Relaxed crystal structures

Sr8Mn2FeN8 (C2/m), relaxed in r2SCAN:
{"group": "C2/m", "cell": {"a": 18.74, "b": 5.309, "c": 7.528, "beta": 106.2}, "sites": [["Sr", "4i", 0.0963, 0, 0.4671], ["Sr", "4i", 0.1667, 0, 0.9664], ["Sr", "4i", 0.301, 0, 0.6929], ["Sr", "4i", 0.4721, 0, 0.245], ["Mn", "4i", 0.312, 0, 0.2924], ["Fe", "2a", 0, 0, 0], ["N", "4i", 0.0251, 0, 0.7824], ["N", "4i", 0.2247, 0, 0.3288], ["N", "4i", 0.3228, 0, 0.0749], ["N", "4i", 0.3924, 0, 0.4862]]}

BaMnFeAs2 (Cccm), relaxed in r2SCAN:
{"group": "Cccm", "cell": {"a": 13.31, "b": 5.857, "c": 5.791}, "sites": [["Mn", "4a", 0, 0, 0.25], ["Fe", "4b", 0, 0.5, 0.25], ["Ba", "4f", 0.25, 0.75, 0], ["As", "8l", 0.1071, 0.2578, 0]]}

Ba2Mn3FeAs4 (P42/mcm), relaxed in r2SCAN:
{"group": "P4_2/mcm", "cell": {"a": 5.847, "c": 13.408}, "sites": [["Fe", "2b", 0, 0, 0.25], ["Mn", "2d", 0.5, 0.5, 0.25], ["Mn", "4e", 0, 0.5, 0.25], ["Ba", "4i", 0.2488, 0.2488, 0], ["As", "8o", 0.2451, 0.2451, 0.358]]}

K2Mn3FeAs4 (P42/mcm), relaxed in r2SCAN:
{"group": "P4_2/mcm", "cell": {"a": 5.893, "c": 13.155}, "sites": [["Fe", "2b", 0, 0, 0.25], ["Mn", "2d", 0.5, 0.5, 0.25], ["Mn", "4e", 0, 0.5, 0.25], ["K", "4i", 0.2521, 0.2521, 0], ["As", "8o", 0.2405, 0.2405, 0.3529]]}

KMnFeAs2 (P42/mmc), relaxed in r2SCAN:
{"group": "P4_2/mmc", "cell": {"a": 4.042, "c": 13.926}, "sites": [["K", "2c", 0, 0.5, 0], ["Fe", "2e", 0, 0, 0.25], ["Mn", "2f", 0.5, 0.5, 0.25], ["As", "4i", 0, 0.5, 0.3512]]}

NaMnFeAs2 (P42/mmc), relaxed in r2SCAN:
{"group": "P4_2/mmc", "cell": {"a": 3.977, "c": 12.933}, "sites": [["Na", "2c", 0, 0.5, 0], ["Fe", "2e", 0, 0, 0.25], ["Mn", "2f", 0.5, 0.5, 0.25], ["As", "4i", 0, 0.5, 0.3613]]}

CsMnFeAs2 (P42/mmc), relaxed in r2SCAN:
{"group": "P4_2/mmc", "cell": {"a": 4.108, "c": 15.163}, "sites": [["Cs", "2c", 0, 0.5, 0], ["Fe", "2e", 0, 0, 0.25], ["Mn", "2f", 0.5, 0.5, 0.25], ["As", "4i", 0, 0.5, 0.3408]]}

Cs4Mn5Fe3As8 (C222), relaxed in r2SCAN:
{"group": "C222", "cell": {"a": 5.814, "b": 15.214, "c": 11.646}, "sites": [["Mn", "2a", 0, 0, 0], ["Mn", "2b", 0, 0.5, 0], ["Mn", "2c", 0.5, 0, 0.5], ["Mn", "4i", 0, 0, 0.251], ["Fe", "2d", 0, 0, 0.5], ["Fe", "4j", 0, 0.5, 0.2519], ["Cs", "4k", 0.25, 0.25, 0.3763], ["Cs", "4k", 0.25, 0.25, 0.8756], ["As", "8l", 0.2604, 0.092, 0.1312], ["As", "8l", 0.2491, 0.091, 0.6236]]}

CsMnFeSb2 (P42/mmc), relaxed in r2SCAN:
{"group": "P4_2/mmc", "cell": {"a": 4.338, "c": 16.304}, "sites": [["Cs", "2c", 0, 0.5, 0], ["Fe", "2e", 0, 0, 0.25], ["Mn", "2f", 0.5, 0.5, 0.25], ["Sb", "4i", 0, 0.5, 0.3463]]}

KMnFeAs2 (P42/mmc), relaxed in r2SCAN:
{"group": "P4_2/mmc", "cell": {"a": 4.042, "c": 27.856}, "sites": [["K", "2a", 0, 0, 0], ["K", "2f", 0.5, 0.5, 0.25], ["Fe", "4i", 0, 0.5, 0.1249], ["Mn", "4i", 0, 0.5, 0.3751], ["As", "4g", 0, 0, 0.1755], ["As", "4h", 0.5, 0.5, 0.0743]]}

Ba2Mn3FeAs4 (Pmma), relaxed in r2SCAN:
{"group": "Pmma", "cell": {"a": 8.298, "b": 4.12, "c": 13.379}, "sites": [["Fe", "2e", 0.25, 0, 0.2483], ["Mn", "2e", 0.25, 0, 0.7503], ["Mn", "4j", -0.0008, 0.5, 0.2494], ["As", "2f", 0.25, 0.5, 0.3529], ["As", "2f", 0.25, 0.5, 0.6387], ["As", "4i", 0.0031, 0, 0.1413], ["Ba", "2c", 0, 0, 0.5], ["Ba", "2f", 0.25, 0.5, 0.0039]]}

K4Mn5Fe3As8 (C222), relaxed in r2SCAN:
{"group": "C222", "cell": {"a": 5.729, "b": 13.916, "c": 11.478}, "sites": [["Mn", "2a", 0, 0, 0], ["Mn", "2b", 0, 0.5, 0], ["Mn", "2c", 0.5, 0, 0.5], ["Mn", "4i", 0, 0, 0.2508], ["Fe", "2d", 0, 0, 0.5], ["Fe", "4j", 0, 0.5, 0.2518], ["K", "4k", 0.25, 0.25, 0.376], ["K", "4k", 0.25, 0.25, 0.8753], ["As", "8l", 0.2602, 0.1028, 0.131], ["As", "8l", 0.2491, 0.1014, 0.6236]]}

Mn4FePt5 (P4/m), relaxed in r2SCAN:
{"group": "P4/m", "cell": {"a": 6.359, "c": 3.616}, "sites": [["Fe", "1a", 0, 0, 0], ["Mn", "4j", 0.4057, 0.2002, 0], ["Pt", "1d", 0.5, 0.5, 0.5], ["Pt", "4k", 0.1, 0.2978, 0.5]]}

Mn4FePt5 (P4/mmm), relaxed in r2SCAN:
{"group": "P4/mmm", "cell": {"a": 2.815, "c": 18.36}, "sites": [["Fe", "1a", 0, 0, 0], ["Mn", "2g", 0, 0, 0.1977], ["Mn", "2g", 0, 0, 0.3996], ["Pt", "2h", 0.5, 0.5, 0.0955], ["Pt", "2h", 0.5, 0.5, 0.299], ["Pt", "1d", 0.5, 0.5, 0.5]]}

Mn4FePt5 (Pmmm), relaxed in r2SCAN:
{"group": "Pmmm", "cell": {"a": 2.822, "b": 14.244, "c": 3.629}, "sites": [["Fe", "1a", 0, 0, 0], ["Mn", "2m", 0, 0.2005, 0], ["Mn", "2m", 0, 0.3998, 0], ["Pt", "2p", 0.5, 0.0988, 0.5], ["Pt", "2p", 0.5, 0.3004, 0.5], ["Pt", "1h", 0.5, 0.5, 0.5]]}
